Relaxed structures from a DFT study of NO adsorbed on bare monoclinic ZrO2(-111)

They can include metastable forms and reference structures, such as a clean host or a free molecule. Learned potentials proposed many of the starting structures, and made any amorphous part.

A slab (NO73Zr36, net moment 1 μB), relaxed in r2SCAN+rVV10 with the first 36 atoms held:
110
Lattice="11.9703 0 0 -4.9808 11.1149 0 0 0 26" pbc="T T F"
O 8.003 3.232 5
O 2.352 6.937 5
O -3.298 10.642 5
O 10.682 0.442 5.446
O 5.032 4.147 5.446
O -0.619 7.852 5.446
O 4.436 0.532 5.537
O -1.214 4.237 5.537
O 5.106 7.942 5.537
O 8.232 0.659 5.926
Zr 9.528 2.347 5.899
O 2.582 4.364 5.926
Zr 3.877 6.052 5.899
O -3.069 8.069 5.926
Zr -1.773 9.757 5.899
O 1.8 2.027 6.142
O 8.12 5.732 6.142
O 2.47 9.437 6.142
Zr 3.832 2.599 6.155
Zr -1.819 6.304 6.155
Zr 4.501 10.009 6.155
Zr 6.307 0.128 6.431
Zr 0.589 0.353 6.428
Zr 0.657 3.833 6.431
Zr 6.909 4.058 6.428
Zr 6.976 7.538 6.431
Zr 1.258 7.763 6.428
O 5.876 2.143 6.948
O 0.226 5.848 6.948
O 6.546 9.553 6.948
O -0.562 2.257 7.149
O 5.758 5.962 7.149
O 0.108 9.667 7.149
O 8.593 3.098 7.498
O 2.943 6.803 7.498
O -2.708 10.508 7.498
O 3.776 2.953 8.138
O -1.878 6.654 8.139
O 4.443 10.36 8.138
O 6.693 0.215 8.511
O 1.041 3.921 8.512
O 7.362 7.624 8.511
O 0.241 0.303 8.739
O 6.561 4.006 8.737
O 0.909 7.711 8.736
Zr 5.542 2.068 9.049
Zr -0.109 5.773 9.049
Zr 6.211 9.478 9.049
O 4.252 0.472 9.208
O -1.397 4.176 9.22
O 4.921 7.881 9.209
Zr -0.279 2.291 9.302
Zr 6.042 5.993 9.289
Zr 0.391 9.698 9.289
Zr 8.619 3.605 9.52
Zr 2.967 7.312 9.517
Zr -2.684 11.017 9.515
O 9.734 1.72 9.596
O 4.088 5.425 9.6
O -1.564 9.131 9.597
Zr 8.448 0.124 9.756
Zr 2.799 3.831 9.757
Zr -2.853 7.536 9.756
O 1.784 1.892 10.068
O 8.098 5.593 10.073
O 2.446 9.298 10.069
O 7.298 1.98 10.299
O 1.646 5.683 10.297
O -4.005 9.389 10.296
O 4.567 2.945 10.668
O -1.083 6.657 10.666
O 5.236 10.357 10.667
O -0.269 2.756 11.328
O 6.059 6.492 11.313
O 0.408 10.193 11.313
O 8.909 3.639 11.672
O 3.248 7.343 11.66
O -2.404 11.051 11.657
O 8.106 0.042 11.853
O 2.462 3.752 11.856
O -3.191 7.462 11.853
Zr 1.432 1.83 12.37
Zr 7.687 2.057 12.378
Zr 7.746 5.544 12.378
Zr 2.033 5.765 12.377
Zr 2.099 9.246 12.381
Zr -3.62 9.473 12.377
Zr -1.144 7.009 12.648
O 0.223 0.156 12.689
Zr 4.509 3.294 12.651
O 6.544 3.864 12.674
O 0.892 7.568 12.681
Zr 5.175 10.705 12.651
O 5.76 1.528 12.878
Zr -1.199 3.567 12.939
O 0.1 5.231 12.868
Zr 5.129 7.253 12.91
O 6.424 8.935 12.873
Zr -0.519 10.959 12.909
O 9.55 1.634 13.27
O 3.899 5.361 13.275
O -1.75 9.07 13.273
O 3.314 1.746 13.359
O -2.35 5.476 13.356
O 3.976 9.158 13.364
O 0.373 2.663 13.815
O 6.653 6.368 13.809
O 1.006 10.074 13.809
N -1.294 3.533 15.414
O 10.39 2.79 16.235

A slab (NO73Zr36, net moment 1 μB), relaxed in r2SCAN+rVV10 with the first 36 atoms held:
110
Lattice="11.9703 0 0 -4.9808 11.1149 0 0 0 26" pbc="T T F"
O 8.003 3.232 5
O 2.352 6.937 5
O -3.298 10.642 5
O 10.682 0.442 5.446
O 5.032 4.147 5.446
O -0.619 7.852 5.446
O 4.436 0.532 5.537
O -1.214 4.237 5.537
O 5.106 7.942 5.537
O 8.232 0.659 5.926
Zr 9.528 2.347 5.899
O 2.582 4.364 5.926
Zr 3.877 6.052 5.899
O -3.069 8.069 5.926
Zr -1.773 9.757 5.899
O 1.8 2.027 6.142
O 8.12 5.732 6.142
O 2.47 9.437 6.142
Zr 3.832 2.599 6.155
Zr -1.819 6.304 6.155
Zr 4.501 10.009 6.155
Zr 6.307 0.128 6.431
Zr 0.589 0.353 6.428
Zr 0.657 3.833 6.431
Zr 6.909 4.058 6.428
Zr 6.976 7.538 6.431
Zr 1.258 7.763 6.428
O 5.876 2.143 6.948
O 0.226 5.848 6.948
O 6.546 9.553 6.948
O -0.562 2.257 7.149
O 5.758 5.962 7.149
O 0.108 9.667 7.149
O 8.593 3.098 7.498
O 2.943 6.803 7.498
O -2.708 10.508 7.498
O 3.772 2.952 8.136
O -1.877 6.654 8.14
O 4.443 10.366 8.139
O 6.693 0.212 8.51
O 1.039 3.921 8.509
O 7.363 7.621 8.512
O 0.241 0.302 8.737
O 6.561 4.007 8.737
O 0.912 7.713 8.737
Zr -0.111 5.771 9.05
Zr 6.21 9.478 9.046
Zr 5.546 2.067 9.051
O 4.255 0.471 9.218
O -1.401 4.176 9.217
O 4.923 7.882 9.209
Zr -0.277 2.289 9.289
Zr 6.042 5.992 9.291
Zr 0.392 9.697 9.29
Zr 8.613 3.598 9.525
Zr 2.967 7.316 9.517
Zr -2.683 11.016 9.516
O 9.741 1.719 9.605
O 4.086 5.431 9.598
O -1.566 9.128 9.593
Zr 8.444 0.13 9.764
Zr 2.797 3.833 9.752
Zr -2.852 7.533 9.759
O 1.781 1.89 10.069
O 8.1 5.588 10.079
O 2.451 9.306 10.076
O 7.295 1.976 10.3
O 1.646 5.686 10.296
O -4.004 9.386 10.296
O 4.56 2.961 10.653
O -1.079 6.655 10.671
O 5.235 10.353 10.665
O -0.248 2.796 11.31
O 6.06 6.485 11.316
O 0.402 10.163 11.317
O 8.896 3.626 11.679
O 3.249 7.35 11.658
O -2.397 11.046 11.656
O 8.118 0.054 11.872
O 2.464 3.757 11.856
O -3.189 7.454 11.858
Zr 1.433 1.838 12.381
Zr 7.683 2.061 12.418
Zr 7.749 5.536 12.385
Zr 2.037 5.775 12.377
Zr 2.1 9.252 12.387
Zr -3.613 9.468 12.376
Zr 4.499 3.294 12.636
Zr 5.193 10.693 12.644
O 0.232 0.157 12.675
O 6.531 3.863 12.682
Zr -1.141 7.004 12.654
O 0.897 7.577 12.698
O 5.713 1.523 12.781
Zr -1.173 3.558 12.905
O 0.11 5.242 12.874
Zr 5.13 7.246 12.913
O 6.432 8.933 12.874
Zr -0.529 10.956 12.899
O 9.63 1.64 13.26
O 3.899 5.373 13.276
O -1.751 9.064 13.278
O 3.301 1.752 13.371
O -2.338 5.456 13.363
O 3.982 9.157 13.37
O 0.35 2.675 13.808
O 6.658 6.367 13.812
O 1.012 10.105 13.812
N 7.689 1.683 14.788
O 7.724 0.97 15.68

A slab (NO73Zr36, net moment 1 μB), relaxed in r2SCAN+rVV10 with the first 36 atoms held:
110
Lattice="11.9703 0 0 -4.9808 11.1149 0 0 0 26" pbc="T T F"
O 8.003 3.232 5
O 2.352 6.937 5
O -3.298 10.642 5
O 10.682 0.442 5.446
O 5.032 4.147 5.446
O -0.619 7.852 5.446
O 4.436 0.532 5.537
O -1.214 4.237 5.537
O 5.106 7.942 5.537
O 8.232 0.659 5.926
Zr 9.528 2.347 5.899
O 2.582 4.364 5.926
Zr 3.877 6.052 5.899
O -3.069 8.069 5.926
Zr -1.773 9.757 5.899
O 1.8 2.027 6.142
O 8.12 5.732 6.142
O 2.47 9.437 6.142
Zr 3.832 2.599 6.155
Zr -1.819 6.304 6.155
Zr 4.501 10.009 6.155
Zr 6.307 0.128 6.431
Zr 0.589 0.353 6.428
Zr 0.657 3.833 6.431
Zr 6.909 4.058 6.428
Zr 6.976 7.538 6.431
Zr 1.258 7.763 6.428
O 5.876 2.143 6.948
O 0.226 5.848 6.948
O 6.546 9.553 6.948
O -0.562 2.257 7.149
O 5.758 5.962 7.149
O 0.108 9.667 7.149
O 8.593 3.098 7.498
O 2.943 6.803 7.498
O -2.708 10.508 7.498
O 3.773 2.948 8.139
O -1.877 6.656 8.138
O 4.445 10.363 8.138
O 6.692 0.215 8.513
O 1.042 3.919 8.511
O 7.362 7.625 8.511
O 0.241 0.301 8.737
O 6.56 4.006 8.736
O 0.91 7.713 8.739
Zr 5.542 2.068 9.049
Zr -0.109 5.774 9.049
Zr 6.211 9.478 9.049
O 4.253 0.471 9.22
O -1.399 4.176 9.209
O 4.922 7.882 9.208
Zr -0.278 2.288 9.289
Zr 6.042 5.994 9.289
Zr 0.391 9.701 9.303
Zr 8.617 3.607 9.517
Zr 2.966 7.312 9.515
Zr -2.682 11.015 9.52
O 9.739 1.72 9.6
O 4.086 5.426 9.598
O -1.567 9.13 9.596
Zr 8.449 0.126 9.756
Zr 2.798 3.831 9.756
Zr -2.852 7.534 9.756
O 1.778 1.888 10.073
O 8.097 5.593 10.069
O 2.453 9.302 10.068
O 7.297 1.979 10.297
O 1.645 5.684 10.296
O -4.003 9.39 10.299
O 4.567 2.952 10.666
O -1.084 6.652 10.667
O 5.237 10.355 10.668
O -0.261 2.787 11.312
O 6.058 6.488 11.313
O 0.401 10.165 11.328
O 8.898 3.638 11.66
O 3.246 7.346 11.657
O -2.392 11.05 11.672
O 8.112 0.047 11.855
O 2.459 3.757 11.853
O -3.195 7.452 11.853
Zr 1.426 1.839 12.377
Zr 7.683 2.06 12.377
Zr 7.749 5.541 12.381
Zr 2.03 5.769 12.377
Zr 2.102 9.239 12.37
Zr -3.614 9.467 12.378
Zr 4.506 3.304 12.648
O 0.223 0.159 12.673
O 6.542 3.863 12.681
Zr -1.145 7 12.651
O 0.893 7.566 12.689
Zr 5.179 10.704 12.651
O 5.75 1.526 12.868
Zr -1.191 3.548 12.909
O 0.104 5.23 12.873
Zr 5.132 7.253 12.909
O 6.43 8.938 12.878
Zr -0.53 10.977 12.939
O 9.549 1.656 13.275
O 3.9 5.365 13.273
O -1.75 9.043 13.268
O 3.3 1.77 13.356
O -2.344 5.453 13.364
O 3.983 9.156 13.358
O 0.333 2.663 13.809
O 6.656 6.369 13.809
O 1.044 10.074 13.816
N -0.611 10.929 15.413
O -0.892 10.179 16.229

A slab (NO73Zr36, net moment 1 μB), relaxed in r2SCAN+rVV10 with the first 36 atoms held:
110
Lattice="11.9703 0 0 -4.9808 11.1149 0 0 0 26" pbc="T T F"
O 8.003 3.232 5
O 2.352 6.937 5
O -3.298 10.642 5
O 10.682 0.442 5.446
O 5.032 4.147 5.446
O -0.619 7.852 5.446
O 4.436 0.532 5.537
O -1.214 4.237 5.537
O 5.106 7.942 5.537
O 8.232 0.659 5.926
Zr 9.528 2.347 5.899
O 2.582 4.364 5.926
Zr 3.877 6.052 5.899
O -3.069 8.069 5.926
Zr -1.773 9.757 5.899
O 1.8 2.027 6.142
O 8.12 5.732 6.142
O 2.47 9.437 6.142
Zr 3.832 2.599 6.155
Zr -1.819 6.304 6.155
Zr 4.501 10.009 6.155
Zr 6.307 0.128 6.431
Zr 0.589 0.353 6.428
Zr 0.657 3.833 6.431
Zr 6.909 4.058 6.428
Zr 6.976 7.538 6.431
Zr 1.258 7.763 6.428
O 5.876 2.143 6.948
O 0.226 5.848 6.948
O 6.546 9.553 6.948
O -0.562 2.257 7.149
O 5.758 5.962 7.149
O 0.108 9.667 7.149
O 8.593 3.098 7.498
O 2.943 6.803 7.498
O -2.708 10.508 7.498
O 3.773 2.956 8.139
O -1.878 6.657 8.136
O 4.443 10.359 8.14
O 6.694 0.211 8.511
O 1.043 3.917 8.51
O 7.359 7.626 8.51
O 0.243 0.303 8.737
O 6.561 4.007 8.737
O 0.911 7.712 8.737
Zr 5.541 2.068 9.047
Zr 6.209 9.476 9.05
Zr -0.105 5.772 9.051
O 4.254 0.472 9.208
O -1.396 4.176 9.218
O 4.919 7.881 9.217
Zr -0.277 2.287 9.29
Zr 6.043 5.994 9.289
Zr 0.392 9.697 9.291
Zr 8.618 3.606 9.516
Zr 2.962 7.303 9.525
Zr -2.683 11.021 9.517
O 9.735 1.718 9.593
O 4.091 5.424 9.605
O -1.564 9.136 9.598
Zr 8.449 0.123 9.759
Zr 2.794 3.835 9.764
Zr -2.853 7.538 9.752
O 1.782 1.896 10.076
O 8.101 5.595 10.069
O 2.449 9.293 10.079
O 7.297 1.976 10.296
O 1.644 5.681 10.3
O -4.004 9.391 10.296
O 4.566 2.944 10.665
O -1.09 6.666 10.653
O 5.24 10.36 10.671
O -0.268 2.753 11.317
O 6.072 6.5 11.31
O 0.409 10.19 11.317
O 8.904 3.637 11.656
O 3.246 7.331 11.679
O -2.402 11.055 11.658
O 8.112 0.044 11.858
O 2.468 3.759 11.872
O -3.187 7.462 11.856
Zr 1.431 1.841 12.387
Zr 7.687 2.058 12.376
Zr 7.753 5.543 12.381
Zr 2.033 5.766 12.418
Zr 2.099 9.241 12.385
Zr -3.613 9.48 12.377
Zr 4.524 3.283 12.644
Zr -1.152 6.999 12.636
O 0.227 0.167 12.698
O 6.552 3.862 12.675
O 0.881 7.568 12.683
Zr 5.179 10.709 12.654
O 0.063 5.228 12.78
O 5.762 1.523 12.874
Zr -1.198 3.546 12.899
Zr 5.147 7.262 12.905
O 6.43 8.947 12.874
Zr -0.52 10.951 12.913
O 9.55 1.654 13.278
O 3.98 5.345 13.261
O -1.751 9.078 13.276
O 3.312 1.747 13.37
O -2.349 5.457 13.371
O 3.982 9.161 13.363
O 0.342 2.695 13.812
O 6.67 6.38 13.809
O 1.007 10.072 13.812
N 2.037 5.39 14.789
O 2.076 4.674 15.679

A slab (NO73Zr36, net moment 1 μB), relaxed in r2SCAN+rVV10 with the first 36 atoms held:
110
Lattice="11.9703 0 0 -4.9808 11.1149 0 0 0 26" pbc="T T F"
O 8.003 3.232 5
O 2.352 6.937 5
O -3.298 10.642 5
O 10.682 0.442 5.446
O 5.032 4.147 5.446
O -0.619 7.852 5.446
O 4.436 0.532 5.537
O -1.214 4.237 5.537
O 5.106 7.942 5.537
O 8.232 0.659 5.926
Zr 9.528 2.347 5.899
O 2.582 4.364 5.926
Zr 3.877 6.052 5.899
O -3.069 8.069 5.926
Zr -1.773 9.757 5.899
O 1.8 2.027 6.142
O 8.12 5.732 6.142
O 2.47 9.437 6.142
Zr 3.832 2.599 6.155
Zr -1.819 6.304 6.155
Zr 4.501 10.009 6.155
Zr 6.307 0.128 6.431
Zr 0.589 0.353 6.428
Zr 0.657 3.833 6.431
Zr 6.909 4.058 6.428
Zr 6.976 7.538 6.431
Zr 1.258 7.763 6.428
O 5.876 2.143 6.948
O 0.226 5.848 6.948
O 6.546 9.553 6.948
O -0.562 2.257 7.149
O 5.758 5.962 7.149
O 0.108 9.667 7.149
O 8.593 3.098 7.498
O 2.943 6.803 7.498
O -2.708 10.508 7.498
O 3.777 2.959 8.137
O -1.877 6.665 8.139
O 4.446 10.366 8.138
O 6.694 0.216 8.509
O 1.042 3.92 8.511
O 7.366 7.626 8.512
O 0.241 0.301 8.739
O 6.562 4.009 8.739
O 0.911 7.714 8.737
Zr 5.541 2.068 9.049
Zr 6.213 9.476 9.049
Zr -0.114 5.777 9.055
O 4.248 0.475 9.195
O -1.402 4.175 9.196
O 4.92 7.883 9.198
Zr -0.278 2.292 9.287
Zr 6.044 5.999 9.289
Zr 0.392 9.701 9.289
Zr 8.618 3.609 9.518
Zr 2.968 7.314 9.517
Zr -2.683 11.02 9.517
O 9.74 1.721 9.606
O 4.092 5.427 9.607
O -1.559 9.134 9.612
Zr 8.45 0.127 9.756
Zr 2.798 3.833 9.754
Zr -2.841 7.531 9.769
O 1.778 1.894 10.068
O 8.098 5.599 10.078
O 2.448 9.303 10.07
O 7.295 1.977 10.296
O 1.649 5.684 10.293
O -4.003 9.386 10.303
O 4.562 2.939 10.671
O -1.091 6.635 10.671
O 5.232 10.349 10.67
O -0.252 2.81 11.308
O 6.068 6.518 11.309
O 0.423 10.236 11.304
O 8.9 3.636 11.652
O 3.258 7.35 11.656
O -2.4 11.06 11.656
O 8.114 0.055 11.859
O 2.462 3.761 11.856
O -3.176 7.468 11.882
Zr 1.433 1.848 12.375
Zr 7.684 2.068 12.375
Zr 7.75 5.547 12.378
Zr 2.031 5.776 12.369
Zr 2.1 9.253 12.37
Zr -3.624 9.487 12.378
O 0.887 7.584 12.611
O 0.216 0.174 12.655
Zr 4.507 3.309 12.651
O 6.538 3.877 12.653
Zr -1.148 6.997 12.69
Zr 5.174 10.712 12.652
O 5.763 1.546 12.903
Zr -1.19 3.549 12.908
O 0.113 5.246 12.908
Zr 5.131 7.261 12.908
O 6.427 8.953 12.894
Zr -0.516 10.978 12.901
O 9.553 1.665 13.274
O 3.901 5.372 13.271
O -1.751 9.115 13.291
O 3.309 1.76 13.359
O -2.349 5.429 13.358
O 3.974 9.164 13.361
O 0.337 2.664 13.806
O 6.653 6.371 13.806
O 0.994 10.065 13.805
N -0.799 7.519 15.108
O 0.098 7.889 15.71
